Relaxed structures: F-43m BN(110) on F-43m BP(110)

3 cells of BN(110) on 2 of BP(110), with [1-1-2] along [001]; the film is strained by +2.4% and +2.4% in the plane and −0.4% along its normal. The learned potential PET-MAD placed the film on the substrate, for up to three pairs of terminations. DFT then relaxed up to 6 Å on each side of the interface, with the rest of the substrate held and the rest of the film rigid, and the same atoms of each slab alone.

The strained slab of F-43m BN(110) alone (33 B and 33 N atoms), relaxed in r2SCAN+rVV10:
66
Lattice="0 4.527 0 -6.4021 0 0 0 0 25.92" pbc="T T F"
N -2.748 0.148 6.637
N -4.883 1.657 6.639
N -0.614 3.165 6.64
B -3.435 1.441 6.836
B -5.568 2.95 6.836
B -1.301 4.458 6.837
B -5.465 0.834 7.819
N -0.644 0.86 7.838
B -1.196 2.342 7.819
N -2.777 2.369 7.837
N -4.912 3.879 7.838
B -3.33 3.852 7.817
N -2.794 0.083 9.155
B -1.196 0.081 9.165
N -4.928 1.591 9.156
B -3.33 1.589 9.163
B -5.462 3.097 9.164
N -0.659 3.103 9.155
B -5.458 0.842 10.416
N -0.656 0.842 10.416
N -2.79 2.351 10.416
B -1.19 2.351 10.416
N -4.924 3.86 10.416
B -3.324 3.86 10.416
N -2.79 0.088 11.688
B -1.19 0.088 11.688
N -4.924 1.597 11.688
B -3.324 1.597 11.688
B -5.458 3.106 11.688
N -0.656 3.106 11.688
B -5.458 0.842 12.96
N -0.656 0.842 12.96
N -2.79 2.351 12.96
B -1.19 2.351 12.96
N -4.924 3.86 12.96
B -3.324 3.86 12.96
N -2.79 0.088 14.232
B -1.19 0.088 14.232
N -4.924 1.597 14.232
B -3.324 1.597 14.232
B -5.458 3.106 14.232
N -0.656 3.106 14.232
B -5.458 0.842 15.504
N -0.656 0.842 15.504
N -2.79 2.351 15.504
B -1.19 2.351 15.504
N -4.924 3.86 15.504
B -3.324 3.86 15.504
B -1.193 0.084 16.749
B -3.327 1.593 16.749
B -5.461 3.102 16.749
N -2.792 0.087 16.763
N -4.926 1.595 16.763
N -0.658 3.105 16.763
B -5.461 0.839 18.092
N -0.641 0.865 18.077
B -1.193 2.348 18.092
N -2.775 2.374 18.077
N -4.909 3.883 18.077
B -3.327 3.857 18.092
B -3.438 1.44 19.069
B -5.572 2.949 19.069
B -1.304 4.458 19.069
N -2.747 0.151 19.276
N -4.881 1.66 19.276
N -0.613 3.169 19.276
